Relaxed structures from a DFT study of the intrinsic stacking fault on (111) in a random zinc-blende CdTe0.667Se0.333 alloy

They can include metastable forms and reference structures, such as a clean host or a free molecule. Learned potentials proposed many of the starting structures, and made any amorphous part.

The alloy (Cd72Se24Te48), relaxed in r2SCAN:
144
Lattice="13.6033 -7.8538 0 0 15.7077 0 0 -2.618 22.2249" pbc="T T T"
Cd 6.82 9.184 0.307
Cd 8.928 -2.696 0.425
Cd 9.197 5.278 0.363
Cd 4.547 5.434 0.383
Cd 11.237 9.09 0.364
Cd 6.767 1.356 0.471
Cd 11.322 1.434 0.487
Cd 13.55 5.111 0.547
Cd 2.409 9.123 0.469
Cd 4.641 -2.714 0.56
Cd 13.525 -2.584 0.638
Cd 2.264 1.287 0.562
Te 6.782 9.223 3.149
Te 11.415 -6.555 3.193
Se 4.506 -2.628 3.234
Se 2.228 1.261 3.229
Te 9.131 5.201 3.2
Te 4.462 5.258 3.205
Se 0.068 13.059 3.22
Te 9.079 -2.599 3.252
Se 13.573 -2.614 3.311
Te 6.728 1.287 3.293
Te 11.363 1.331 3.317
Te 2.293 9.213 3.299
Cd 2.274 -1.318 3.99
Cd 4.364 2.58 4.116
Cd 0.117 2.678 4.092
Cd 11.494 6.482 4.086
Cd 6.813 6.562 4.091
Cd 9.106 -5.262 4.165
Cd 6.686 -1.399 4.167
Cd 2.139 6.53 4.183
Cd 11.418 -1.335 4.287
Cd 9.031 2.58 4.303
Cd 0.02 10.589 4.26
Cd 4.567 10.598 4.265
Te 2.27 -1.413 6.826
Te 4.498 2.638 6.947
Se 13.595 2.56 6.942
Te 0.01 2.691 6.931
Te 11.378 6.456 6.902
Te 6.794 6.55 6.906
Se 4.534 10.514 6.945
Te 9.052 -5.17 6.982
Te 6.825 -1.336 6.993
Se 11.358 -1.204 6.978
Se 9.121 2.541 6.973
Te 2.201 6.585 7.009
Cd 0.038 0.006 7.82
Cd 6.928 3.849 7.765
Cd 11.364 3.775 7.779
Cd 9.115 7.854 7.819
Cd 4.517 7.988 7.808
Cd 2.229 11.617 7.783
Cd 11.337 -3.731 7.85
Cd 4.495 -0.021 7.866
Cd 9.149 0.012 7.897
Cd 6.684 -3.976 7.996
Cd 13.515 0.069 7.955
Cd 2.267 3.962 8.083
Se 9.115 -0.068 10.596
Te 0.059 0.035 10.642
Te 11.345 3.805 10.601
Te 6.799 3.883 10.585
Te 4.474 7.903 10.645
Te 9.035 7.899 10.636
Te 2.288 11.672 10.614
Se 6.809 -3.899 10.672
Te 11.344 -3.789 10.68
Te 4.539 -0.015 10.684
Se 13.598 -0.023 10.657
Se 2.232 3.974 10.749
Cd 11.345 -6.486 11.526
Cd 11.339 1.115 11.519
Cd 6.957 1.219 11.489
Cd 4.48 5.213 11.509
Cd 9.085 5.227 11.533
Cd 0.017 13.059 11.536
Cd 4.595 -2.709 11.568
Cd 8.95 -2.562 11.597
Cd 0.089 5.341 11.64
Cd 6.756 9.293 11.588
Cd 2.303 1.447 11.651
Cd 2.122 9.072 11.733
Te 11.373 -6.465 14.348
Se 9.042 -2.618 14.298
Te 11.395 1.186 14.344
Te 6.803 1.272 14.32
Se 2.245 1.388 14.325
Se 0.02 5.285 14.33
Te 4.459 5.267 14.344
Te 4.537 -2.654 14.396
Te 9.096 5.239 14.354
Se 2.225 9.083 14.431
Te 6.764 9.224 14.416
Te 0.058 13.055 14.364
Cd 11.341 -3.741 15.114
Cd 0.112 0.053 15.208
Cd 4.394 0.067 15.195
Cd 2.139 3.904 15.221
Cd 9.07 -0.13 15.261
Cd 6.774 3.937 15.275
Cd 11.355 3.853 15.299
Cd 9.085 7.887 15.322
Cd 2.285 11.603 15.338
Cd 6.916 -3.835 15.396
Cd 0.096 7.758 15.381
Cd 4.445 7.908 15.384
Te 11.3 -3.839 17.961
Te 0.035 -0.054 18.034
Te 4.481 -0.053 18.029
Se 2.323 11.664 18.019
Se 6.745 -3.962 18.074
Te 9.109 -0.035 18.08
Te 11.394 3.856 18.128
Te 2.253 4 18.054
Te 6.778 4.004 18.099
Se 0.065 7.87 18.067
Se 4.5 7.935 18.077
Te 8.999 7.886 18.147
Cd 11.367 -6.49 18.928
Cd 4.503 -2.753 18.901
Cd 6.778 1.31 18.929
Cd 2.267 9.144 18.914
Cd 0.188 12.97 18.948
Cd 8.911 -2.702 18.977
Cd 13.565 -2.495 18.985
Cd 4.506 5.425 19.018
Cd 6.658 9.237 19.021
Cd 11.477 1.193 19.075
Cd 2.246 1.352 19.052
Cd 9.12 5.226 19.112
Te 6.823 1.388 21.743
Se 4.588 5.327 21.701
Te 2.301 9.149 21.746
Se 6.759 9.129 21.718
Te 11.299 -6.547 21.755
Te 4.525 -2.689 21.752
Te 9.054 -2.622 21.781
Se 11.369 1.312 21.762
Se 9.033 5.221 21.776
Te 0.014 5.28 21.81
Te -0.001 13.005 21.776
Te 2.24 1.351 21.865

The alloy (Cd72Se24Te48), relaxed in r2SCAN:
144
Lattice="13.6033 -7.8538 0 0 15.7077 0 2.2672 1.309 22.2253" pbc="T T T"
Cd 9.201 5.296 0.35
Cd 6.831 9.166 0.319
Cd 8.93 -2.672 0.448
Cd 4.529 5.427 0.374
Cd 11.227 9.075 0.397
Cd 6.778 1.351 0.461
Cd 11.307 1.437 0.468
Cd 13.564 5.098 0.542
Cd 2.412 9.138 0.463
Cd 13.533 -2.588 0.636
Cd 2.269 1.304 0.56
Cd 4.627 12.983 0.558
Se 2.227 1.267 3.227
Te 9.134 5.2 3.19
Se 13.675 5.198 3.216
Te 4.454 5.252 3.198
Te 11.409 9.145 3.219
Te 6.781 9.21 3.157
Se 4.5 13.075 3.232
Te 9.074 -2.596 3.27
Se 13.572 -2.615 3.31
Te 6.731 1.285 3.285
Te 11.36 1.33 3.302
Te 2.293 9.214 3.294
Cd 2.271 14.394 3.983
Cd 13.719 -5.175 4.093
Cd 4.367 2.576 4.117
Cd 6.81 6.546 4.091
Cd 11.497 6.468 4.092
Cd 6.675 -1.397 4.167
Cd 2.137 6.531 4.185
Cd 9.097 10.445 4.174
Cd 11.419 -1.332 4.285
Cd 9.032 2.58 4.297
Cd 13.62 2.728 4.259
Cd 4.567 10.596 4.266
Te 2.273 14.31 6.819
Te 13.605 -5.157 6.93
Te 4.503 2.639 6.948
Se 13.599 2.56 6.941
Te 6.8 6.54 6.906
Te 11.386 6.452 6.907
Se 4.539 10.517 6.944
Te 6.818 -1.328 6.993
Se 11.355 -1.201 6.975
Se 9.128 2.54 6.968
Te 2.2 6.586 7.012
Te 9.038 10.538 6.99
Cd 11.324 -3.728 7.842
Cd 6.936 3.839 7.772
Cd 11.369 3.772 7.787
Cd 9.12 7.85 7.814
Cd 13.644 7.868 7.823
Cd 4.523 7.987 7.796
Cd 2.234 11.631 7.763
Cd 4.492 -0.015 7.883
Cd 9.145 0.012 7.894
Cd 13.511 0.069 7.96
Cd 6.677 11.747 8.01
Cd 2.265 3.956 8.077
Se 9.1 -0.074 10.595
Te 11.346 3.802 10.61
Te 6.809 3.86 10.592
Te 4.489 7.899 10.63
Te 9.049 7.895 10.631
Te 13.67 7.897 10.645
Te 2.301 11.704 10.592
Te 11.324 -3.79 10.672
Te 4.54 -0.018 10.702
Se 13.575 -0.026 10.659
Se 2.228 3.949 10.743
Se 6.807 11.838 10.687
Cd 11.306 1.112 11.532
Cd 6.954 1.201 11.53
Cd 4.478 5.196 11.468
Cd 9.083 5.226 11.541
Cd 13.624 5.212 11.526
Cd 11.353 9.227 11.528
Cd 8.956 -2.55 11.637
Cd 13.684 -2.535 11.609
Cd 2.121 9.095 11.649
Cd 6.774 9.312 11.554
Cd 4.595 13.008 11.621
Cd 2.31 1.429 11.696
Se 9.063 -2.596 14.345
Se 13.613 -2.612 14.295
Te 4.454 5.25 14.299
Se 2.223 9.137 14.336
Te 6.802 1.239 14.368
Te 11.331 1.182 14.356
Se 2.265 1.347 14.373
Te 13.672 5.214 14.354
Te 9.081 5.25 14.361
Te 6.794 9.264 14.376
Te 11.406 9.257 14.352
Te 4.538 13.055 14.457
Cd 11.339 -3.745 15.185
Cd 13.716 -0.101 15.197
Cd 2.14 3.89 15.193
Cd 4.441 7.93 15.212
Cd 4.408 0.052 15.317
Cd 6.759 3.923 15.256
Cd 11.367 3.869 15.262
Cd 9.103 7.917 15.289
Cd 13.71 7.896 15.267
Cd 9.047 -0.141 15.405
Cd 2.266 11.612 15.383
Cd 6.94 11.887 15.432
Te 11.257 -3.859 18.042
Se 4.552 -0.071 18.003
Te 13.599 0.029 18.017
Te 2.257 3.86 18.021
Se 8.978 -0.08 18.081
Te 6.766 3.86 18.077
Te 11.385 3.888 18.086
Te 13.672 7.8 18.101
Te 9.061 7.935 18.111
Te 4.541 7.95 18.05
Se 2.315 11.781 18.07
Se 6.809 11.879 18.108
Cd 4.531 13.088 18.843
Cd 6.749 1.154 18.921
Cd 11.17 1.196 18.912
Cd 9.065 5.241 18.947
Cd 13.605 -2.611 18.99
Cd 2.435 1.203 18.996
Cd 4.49 5.28 18.99
Cd 2.248 9.279 19.009
Cd 6.794 9.362 19.031
Cd 8.958 -2.557 19.087
Cd 13.744 5.135 19.07
Cd 11.404 9.2 19.061
Te 11.319 1.302 21.736
Se 11.306 9.159 21.737
Se 6.859 9.254 21.711
Te 4.57 13.078 21.697
Te 13.556 -2.635 21.8
Te 6.792 1.232 21.767
Se 13.637 5.249 21.757
Te 4.497 5.278 21.82
Te 9.091 5.32 21.758
Te 2.282 9.21 21.828
Se 9.039 13.049 21.762
Te 2.264 16.934 21.811

The alloy (Cd72Se24Te48), relaxed in r2SCAN:
144
Lattice="13.6033 -7.8538 0 0 15.7077 0 -2.2672 1.309 22.2265" pbc="T T T"
Cd 6.831 9.193 0.32
Cd 8.916 -2.675 0.422
Cd 9.188 5.284 0.359
Cd 4.539 5.423 0.394
Cd 11.232 9.061 0.385
Cd 6.783 1.369 0.47
Cd 11.316 1.423 0.457
Cd 2.398 9.138 0.464
Cd -0.039 12.972 0.519
Cd 2.253 1.294 0.57
Cd 4.641 12.98 0.558
Cd -0.064 5.278 0.651
Te 11.416 -6.565 3.209
Se 2.228 1.262 3.235
Te 9.134 5.199 3.197
Te 4.461 5.254 3.213
Te 6.783 9.221 3.158
Se 0.074 13.055 3.198
Se 4.506 13.075 3.233
Te 9.074 -2.597 3.251
Te 6.737 1.29 3.291
Te 11.362 1.325 3.294
Se -0.028 5.238 3.322
Te 2.293 9.211 3.295
Cd 2.272 14.387 3.982
Cd 4.369 2.575 4.118
Cd 0.117 2.674 4.099
Cd 11.503 6.469 4.086
Cd 6.817 6.556 4.093
Cd 6.683 -1.396 4.166
Cd 2.14 6.53 4.193
Cd 9.106 10.448 4.166
Cd 0.016 10.586 4.245
Cd 11.414 -1.334 4.283
Cd 9.041 2.579 4.302
Cd 4.563 10.597 4.27
Te 2.267 14.304 6.818
Te 4.506 2.643 6.948
Te 0.009 2.683 6.938
Te 6.8 6.548 6.908
Te 11.389 6.456 6.901
Se -0.01 10.412 6.929
Se 4.523 10.515 6.949
Te 9.04 -5.169 6.982
Te 6.821 -1.327 6.992
Se 11.349 -1.206 6.974
Se 9.131 2.545 6.972
Te 2.195 6.578 7.018
Cd 11.332 -3.737 7.837
Cd 0.042 0.003 7.845
Cd 6.938 3.848 7.772
Cd 11.374 3.78 7.782
Cd 9.124 7.852 7.813
Cd 4.517 7.983 7.797
Cd 2.218 11.63 7.775
Cd 4.488 -0.015 7.865
Cd 9.146 0.018 7.899
Cd -0.099 7.923 7.949
Cd 6.672 11.741 7.992
Cd 2.268 3.949 8.088
Se 9.109 -0.055 10.599
Te 11.362 3.818 10.605
Te 6.813 3.872 10.593
Se -0.026 7.831 10.649
Te 4.481 7.89 10.63
Te 9.062 7.885 10.631
Te 2.271 11.709 10.606
Se 6.798 -3.884 10.667
Te 11.343 -3.81 10.665
Te 0.071 0.023 10.67
Te 4.525 -0.009 10.683
Se 2.235 3.939 10.755
Cd 11.327 1.138 11.529
Cd 6.937 1.206 11.507
Cd 4.48 5.192 11.493
Cd 9.097 5.216 11.548
Cd 6.778 9.291 11.531
Cd 11.362 -6.497 11.552
Cd 8.962 -2.558 11.565
Cd 0.091 5.326 11.597
Cd 4.583 13.013 11.575
Cd 0.009 13.063 11.617
Cd 2.301 1.423 11.724
Cd 2.12 9.095 11.653
Se 9.076 -2.609 14.262
Te 6.756 1.246 14.341
Te 4.453 5.243 14.325
Se 0.021 5.27 14.284
Se 2.226 9.142 14.341
Te 11.399 -6.477 14.378
Te 11.372 1.233 14.353
Se 2.248 1.343 14.404
Te 9.105 5.223 14.371
Te 6.801 9.23 14.351
Te 4.515 13.068 14.407
Te 0.041 13.06 14.455
Cd 11.352 -3.743 15.118
Cd 9.058 -0.129 15.234
Cd 2.124 3.892 15.211
Cd 0.118 7.768 15.23
Cd 4.438 7.934 15.219
Cd 6.93 -3.82 15.302
Cd 0.104 0.049 15.346
Cd 4.392 0.036 15.348
Cd 6.776 3.921 15.261
Cd 9.088 7.882 15.31
Cd 11.34 3.869 15.431
Cd 2.292 11.609 15.398
Te 11.353 -3.938 17.966
Se 4.416 -0.052 18.043
Te 9.031 0.029 18.047
Te 2.213 3.856 18.038
Se 0.062 15.632 18.025
Te 6.758 -3.871 18.128
Te 6.834 3.905 18.084
Se 11.383 3.948 18.108
Te 9.129 7.806 18.136
Te 0.04 7.923 18.059
Te 4.51 7.945 18.057
Se 2.251 11.815 18.084
Cd 11.522 -6.611 18.921
Cd 6.599 1.213 18.911
Cd 4.502 5.257 18.912
Cd 0.018 13.08 18.858
Cd 9.113 -2.603 19.03
Cd 2.227 1.177 18.966
Cd 11.326 1.413 18.959
Cd -0.029 5.271 19.036
Cd 4.395 13.152 19.007
Cd 9.194 5.14 19.092
Cd 6.845 9.173 19.09
Cd 2.269 9.334 19.084
Te 6.776 1.308 21.734
Te 4.549 5.324 21.731
Se 2.327 9.253 21.747
Te 0.043 13.081 21.709
Se 4.496 13.056 21.708
Te 9.031 -2.635 21.83
Te 2.261 1.241 21.797
Te 11.356 1.348 21.795
Se 9.097 5.247 21.773
Te 11.337 9.091 21.757
Se 6.759 9.151 21.76
Te -0.033 5.275 21.853

The alloy (Cd72Se24Te48), relaxed in r2SCAN:
144
Lattice="13.6033 -7.8538 0 0 15.7077 0 2.2672 1.309 22.2251" pbc="T T T"
Cd 9.207 5.287 0.334
Cd 6.794 9.169 0.299
Cd 8.95 -2.634 0.434
Cd 4.505 5.405 0.376
Cd 11.193 9.075 0.404
Cd 2.241 1.27 0.548
Cd 6.816 1.354 0.454
Cd 11.362 1.462 0.481
Cd 13.565 5.086 0.549
Cd 2.406 9.135 0.471
Cd 13.531 -2.594 0.624
Cd 4.629 12.986 0.589
Te 6.768 9.212 3.144
Se 2.221 1.256 3.219
Te 4.453 5.244 3.197
Te 9.137 5.201 3.179
Se 13.674 5.198 3.223
Te 11.399 9.151 3.221
Te 9.078 -2.583 3.26
Se 13.574 -2.617 3.297
Te 6.748 1.286 3.28
Te 11.381 1.341 3.31
Te 2.293 9.214 3.3
Se 4.501 13.076 3.259
Cd 2.267 14.392 3.999
Cd 13.719 -5.178 4.083
Cd 4.37 2.563 4.098
Cd 6.811 6.547 4.078
Cd 11.494 6.472 4.089
Cd 6.682 -1.392 4.176
Cd 2.137 6.526 4.176
Cd 9.082 10.455 4.158
Cd 11.426 -1.328 4.276
Cd 9.044 2.585 4.296
Cd 13.632 2.737 4.282
Cd 4.565 10.592 4.279
Te 2.262 14.307 6.834
Te 13.604 -5.165 6.92
Te 4.504 2.634 6.933
Te 6.792 6.541 6.896
Te 11.376 6.459 6.906
Te 6.823 -1.327 7.002
Se 11.36 -1.202 6.966
Se 9.133 2.544 6.966
Se 13.601 2.565 6.959
Te 2.197 6.576 7.002
Se 4.529 10.515 6.958
Te 9.029 10.542 6.977
Cd 11.323 -3.733 7.824
Cd 6.934 3.84 7.762
Cd 11.368 3.782 7.79
Cd 9.107 7.856 7.812
Cd 13.633 7.867 7.836
Cd 4.515 7.98 7.796
Cd 2.233 11.633 7.795
Cd 4.489 -0.016 7.876
Cd 9.156 0.016 7.891
Cd 13.515 0.065 7.952
Cd 6.672 11.744 8.011
Cd 2.265 3.946 8.064
Se 9.138 -0.067 10.592
Se 13.596 -0.031 10.65
Te 11.353 3.827 10.612
Te 6.816 3.86 10.583
Te 4.463 7.889 10.631
Te 9.028 7.904 10.63
Te 2.295 11.714 10.626
Te 11.332 -3.793 10.652
Te 4.54 -0.008 10.694
Se 2.229 3.941 10.73
Te 13.653 7.907 10.659
Se 6.797 11.829 10.687
Cd 11.352 1.137 11.517
Cd 6.974 1.192 11.49
Cd 4.48 5.183 11.458
Cd 9.081 5.236 11.537
Cd 11.328 9.235 11.533
Cd 8.96 -2.559 11.594
Cd 13.689 -2.54 11.595
Cd 13.62 5.232 11.56
Cd 6.738 9.299 11.553
Cd 4.598 13.026 11.621
Cd 2.305 1.429 11.692
Cd 2.114 9.102 11.679
Se 9.068 -2.604 14.293
Se 13.606 -2.61 14.279
Te 6.825 1.213 14.319
Te 11.423 1.222 14.337
Te 4.443 5.217 14.284
Se 2.253 1.34 14.366
Te 13.659 5.24 14.388
Te 9.083 5.251 14.353
Se 2.217 9.141 14.367
Te 6.744 9.239 14.373
Te 11.355 9.272 14.354
Te 4.547 13.08 14.453
Cd 13.722 -5.128 15.196
Cd 11.335 -1.484 15.172
Cd 4.48 2.544 15.202
Cd 9.108 2.576 15.24
Cd 2.127 6.594 15.172
Cd 6.743 6.551 15.243
Cd 11.369 6.613 15.306
Cd 9.046 10.62 15.282
Cd 6.943 -1.409 15.392
Cd 13.704 2.579 15.369
Cd 4.367 10.4 15.376
Cd 2.285 14.548 15.35
Te 13.643 -5.274 18.033
Te 11.289 -1.313 18.012
Te 4.538 2.51 18.032
Te 2.239 6.62 17.995
Se 2.311 14.332 18.04
Se 6.793 -1.376 18.068
Te 9.099 2.57 18.055
Se 13.704 2.678 18.056
Te 11.426 6.532 18.128
Te 6.732 6.591 18.073
Se 4.465 10.522 18.06
Te 8.994 10.539 18.123
Cd 11.525 1.379 18.894
Cd 9.05 5.241 18.948
Cd 4.545 13.09 18.85
Cd 13.598 -2.617 18.979
Cd 2.274 1.116 18.991
Cd 6.829 1.139 18.969
Cd 4.459 5.171 18.983
Cd 13.768 5.189 19.018
Cd 2.28 9.277 18.967
Cd 6.623 9.259 19.024
Cd 8.968 -2.517 19.125
Cd 11.31 9.2 19.068
Te 11.388 1.346 21.726
Se 13.65 5.258 21.721
Se 6.827 9.227 21.705
Se 11.274 9.157 21.745
Te 4.582 13.078 21.709
Se 9.048 -2.636 21.794
Te 13.55 -2.638 21.792
Te 6.811 1.236 21.808
Te 4.481 5.243 21.814
Te 9.084 5.323 21.761
Te 15.819 9.059 21.811
Te 2.3 9.197 21.796

The alloy (Cd72Se24Te48), relaxed in r2SCAN:
144
Lattice="13.6033 -7.8538 0 0 15.7077 0 -2.2672 1.309 22.2262" pbc="T T T"
Cd 6.809 9.196 0.312
Cd 8.922 -2.667 0.444
Cd 11.359 1.424 0.44
Cd 9.154 5.312 0.359
Cd 4.533 5.403 0.385
Cd 11.173 9.096 0.375
Cd 6.801 1.35 0.47
Cd 2.429 9.115 0.487
Cd -0.029 12.972 0.52
Cd 13.532 -2.583 0.63
Cd 2.235 1.281 0.573
Cd 4.675 12.962 0.567
Te 11.389 -6.551 3.198
Se 2.22 1.257 3.238
Te 4.455 5.247 3.205
Te 9.12 5.214 3.196
Te 6.769 9.223 3.152
Se 0.074 13.06 3.203
Se 4.515 13.072 3.242
Te 9.07 -2.591 3.265
Te 6.745 1.288 3.292
Te 11.378 1.333 3.282
Se -0.036 5.234 3.301
Te 2.297 9.208 3.312
Cd 2.277 14.383 3.989
Cd 4.368 2.567 4.108
Cd 0.103 2.672 4.085
Cd 11.497 6.48 4.071
Cd 6.801 6.561 4.098
Cd 6.681 -1.391 4.183
Cd 2.132 6.52 4.18
Cd 9.085 10.452 4.174
Cd 11.419 -1.325 4.274
Cd 9.052 2.585 4.286
Cd 0.022 10.594 4.254
Cd 4.564 10.599 4.287
Te 2.272 14.303 6.828
Te 4.505 2.63 6.94
Te 0.002 2.688 6.923
Te 6.792 6.544 6.912
Te 11.377 6.463 6.891
Se -0.002 10.419 6.937
Te 9.035 -5.166 6.988
Te 6.826 -1.329 7.007
Se 11.361 -1.199 6.964
Se 9.137 2.547 6.96
Te 2.196 6.574 7.005
Se 4.529 10.515 6.964
Cd 11.329 -3.728 7.828
Cd 0.035 0.006 7.825
Cd 6.935 3.837 7.76
Cd 11.375 3.787 7.777
Cd 9.113 7.856 7.819
Cd 4.51 7.98 7.801
Cd 2.226 11.631 7.791
Cd 4.494 -0.02 7.884
Cd 9.157 0.02 7.889
Cd -0.088 7.926 7.948
Cd 6.674 11.742 8.015
Cd 2.268 3.946 8.068
Se 9.135 -0.064 10.589
Te 0.049 0.045 10.649
Te 11.357 3.834 10.599
Te 6.801 3.855 10.582
Se -0.009 7.833 10.648
Te 4.453 7.884 10.634
Te 9.022 7.908 10.637
Te 2.284 11.709 10.624
Se 6.797 -3.885 10.69
Te 11.332 -3.788 10.656
Te 4.546 -0.014 10.703
Se 2.233 3.941 10.734
Cd 11.334 -6.473 11.523
Cd 11.346 1.148 11.507
Cd 6.978 1.193 11.507
Cd 4.476 5.186 11.485
Cd 9.073 5.229 11.507
Cd 8.956 -2.555 11.593
Cd 0.092 5.321 11.584
Cd 6.724 9.293 11.56
Cd 4.592 13.013 11.611
Cd 0.017 13.086 11.579
Cd 2.302 1.423 11.678
Cd 2.114 9.102 11.694
Te 11.366 -6.443 14.342
Se 9.059 -2.596 14.29
Te 6.842 1.221 14.337
Te 11.415 1.232 14.327
Se 2.255 1.337 14.35
Te 4.446 5.233 14.314
Te 9.075 5.237 14.322
Se 0.021 5.252 14.267
Se 2.231 9.142 14.384
Te 6.715 9.231 14.381
Te 0.062 13.089 14.408
Te 4.539 13.063 14.444
Cd 11.346 -1.481 15.129
Cd 9.037 -5.1 15.226
Cd 4.478 2.545 15.184
Cd 0.128 2.733 15.174
Cd 2.123 6.604 15.217
Cd 9.121 2.591 15.281
Cd 6.772 6.547 15.265
Cd 11.345 6.597 15.278
Cd 6.915 -1.412 15.386
Cd 2.301 -1.154 15.351
Cd 0.102 10.412 15.37
Cd 4.361 10.409 15.439
Te 11.319 -1.302 17.964
Te 4.522 2.505 18.01
Te 0.046 2.589 18.01
Te 2.218 6.626 18.046
Se 2.335 14.348 18.041
Se 6.746 -1.373 18.063
Te 9.128 2.603 18.102
Te 11.389 6.503 18.097
Te 6.803 6.578 18.098
Se 0.103 10.498 18.053
Se 4.457 10.537 18.132
Te 8.981 10.518 18.058
Cd 6.836 1.157 18.916
Cd 11.532 1.356 18.933
Cd 4.492 5.18 18.906
Cd 0.161 13.043 18.901
Cd 11.311 -6.523 18.972
Cd 4.527 -2.606 18.968
Cd 8.98 -2.517 18.969
Cd 2.257 1.128 19.008
Cd -0.039 5.216 19.028
Cd 6.635 9.249 19.033
Cd 2.271 9.282 19.043
Cd 9.081 5.24 19.141
Te 6.816 1.31 21.743
Te 4.543 5.3 21.728
Se 2.329 9.227 21.718
Se 6.719 9.167 21.717
Te 0.07 13.063 21.748
Se 4.529 13.053 21.684
Te 9.011 -2.61 21.782
Te 2.26 1.229 21.833
Te -0.04 5.255 21.846
Se 9.077 5.272 21.814
Te 11.282 9.103 21.803
Te -2.202 9.19 21.776

The alloy (Cd72Se24Te48), relaxed in r2SCAN:
144
Lattice="13.6033 -7.8538 0 0 15.7077 0 0 -2.618 22.2262" pbc="T T T"
Cd 9.192 5.275 0.343
Cd 6.802 9.179 0.301
Cd 8.928 -2.647 0.413
Cd 4.528 5.357 0.373
Cd 11.23 9.084 0.355
Cd 6.77 1.365 0.504
Cd 11.349 1.472 0.468
Cd 2.421 9.109 0.468
Cd 4.649 -2.679 0.57
Cd 13.523 -2.622 0.636
Cd 2.26 1.261 0.559
Cd 13.564 5.135 0.568
Te 6.771 9.218 3.145
Te 11.408 -6.558 3.184
Se 4.51 -2.618 3.245
Te 9.079 -2.589 3.243
Se 2.225 1.249 3.224
Te 4.454 5.232 3.195
Te 9.125 5.198 3.184
Se 0.067 13.066 3.237
Se 13.573 -2.631 3.305
Te 6.732 1.286 3.315
Te 11.374 1.341 3.304
Te 2.296 9.212 3.302
Cd 2.275 -1.319 4.009
Cd 9.097 -5.258 4.145
Cd 4.356 2.565 4.126
Cd 0.113 2.662 4.09
Cd 11.481 6.483 4.085
Cd 6.802 6.552 4.078
Cd 6.692 -1.401 4.184
Cd 2.137 6.523 4.168
Cd 11.422 -1.33 4.267
Cd 9.044 2.584 4.302
Cd 0.026 10.591 4.268
Cd 4.566 10.604 4.269
Te 2.272 -1.402 6.843
Se 13.599 2.568 6.949
Te 0.004 2.686 6.926
Te 6.79 6.544 6.896
Te 11.375 6.465 6.901
Te 9.037 -5.167 6.966
Te 6.829 -1.332 7.007
Se 11.358 -1.2 6.959
Se 9.133 2.548 6.973
Te 4.5 2.635 6.953
Te 2.194 6.576 6.995
Se 4.531 10.519 6.951
Cd 11.326 -3.73 7.82
Cd 0.033 0.008 7.836
Cd 6.934 3.845 7.765
Cd 11.371 3.788 7.787
Cd 9.106 7.858 7.811
Cd 4.509 7.983 7.787
Cd 2.231 11.628 7.793
Cd 4.5 -0.018 7.887
Cd 9.157 0.019 7.893
Cd 13.514 0.07 7.943
Cd 6.679 -3.972 8.008
Cd 2.262 3.954 8.075
Te 11.335 -3.795 10.648
Se 9.129 -0.065 10.593
Se 13.591 -0.025 10.642
Te 11.351 3.833 10.61
Te 6.806 3.859 10.586
Te 4.45 7.884 10.623
Te 9.027 7.898 10.629
Te 2.286 11.702 10.625
Se 6.805 -3.892 10.685
Te 0.055 0.044 10.659
Te 4.554 -0.013 10.704
Se 2.23 3.945 10.74
Cd 11.332 -6.479 11.521
Cd 11.344 1.141 11.503
Cd 6.979 1.201 11.52
Cd 4.479 5.188 11.476
Cd 9.071 5.229 11.535
Cd 6.729 9.282 11.545
Cd 4.597 -2.698 11.599
Cd 8.964 -2.559 11.591
Cd 0.084 5.322 11.591
Cd 0.018 13.08 11.576
Cd 2.312 1.426 11.678
Cd 2.11 9.094 11.693
Te 11.358 -6.444 14.339
Se 9.078 -2.59 14.289
Te 11.408 1.228 14.323
Te 4.453 5.231 14.305
Se 0.015 5.263 14.273
Te 4.537 -2.639 14.429
Te 6.836 1.243 14.351
Se 2.264 1.345 14.351
Te 9.062 5.239 14.353
Se 2.215 9.129 14.382
Te 6.727 9.212 14.365
Te 0.051 13.083 14.405
Cd 0.126 2.737 15.147
Cd 9.028 -5.093 15.218
Cd 11.352 -1.467 15.175
Cd 4.472 2.561 15.222
Cd 2.138 6.587 15.221
Cd 6.925 -1.405 15.348
Cd 2.289 -1.154 15.33
Cd 9.132 2.587 15.303
Cd 6.753 6.544 15.308
Cd 11.342 6.599 15.287
Cd 0.086 10.406 15.371
Cd 4.367 10.397 15.374
Te 8.957 -5.176 18.05
Se 2.316 -1.357 18.019
Se 6.756 -1.369 18.019
Te 11.339 -1.283 18.018
Te 0.044 2.6 17.978
Te 2.254 6.606 18.049
Te 4.513 2.535 18.054
Te 9.15 2.585 18.126
Te 11.387 6.515 18.106
Te 6.768 6.587 18.146
Se 0.081 10.486 18.054
Se 4.469 10.524 18.058
Cd 11.301 -6.489 18.93
Cd 4.529 -2.622 18.862
Cd 6.83 1.148 18.888
Cd 0.159 13.027 18.902
Cd 13.601 -2.643 19.028
Cd 8.974 -2.506 18.969
Cd 2.236 1.126 18.993
Cd 2.285 9.289 18.967
Cd 11.541 1.366 19.053
Cd 4.489 5.187 19.063
Cd 9.066 5.24 19.108
Cd 6.618 9.273 19.063
Te 4.542 -2.663 21.726
Te 6.83 1.364 21.71
Se 11.394 1.355 21.747
Te 13.593 5.152 21.745
Se 4.584 5.263 21.738
Te 11.274 -6.548 21.758
Te 9.07 -2.564 21.779
Te 2.216 1.3 21.816
Se 9.016 5.224 21.776
Te 0.026 5.251 21.846
Se 6.761 9.142 21.751
Te 2.316 9.159 21.793
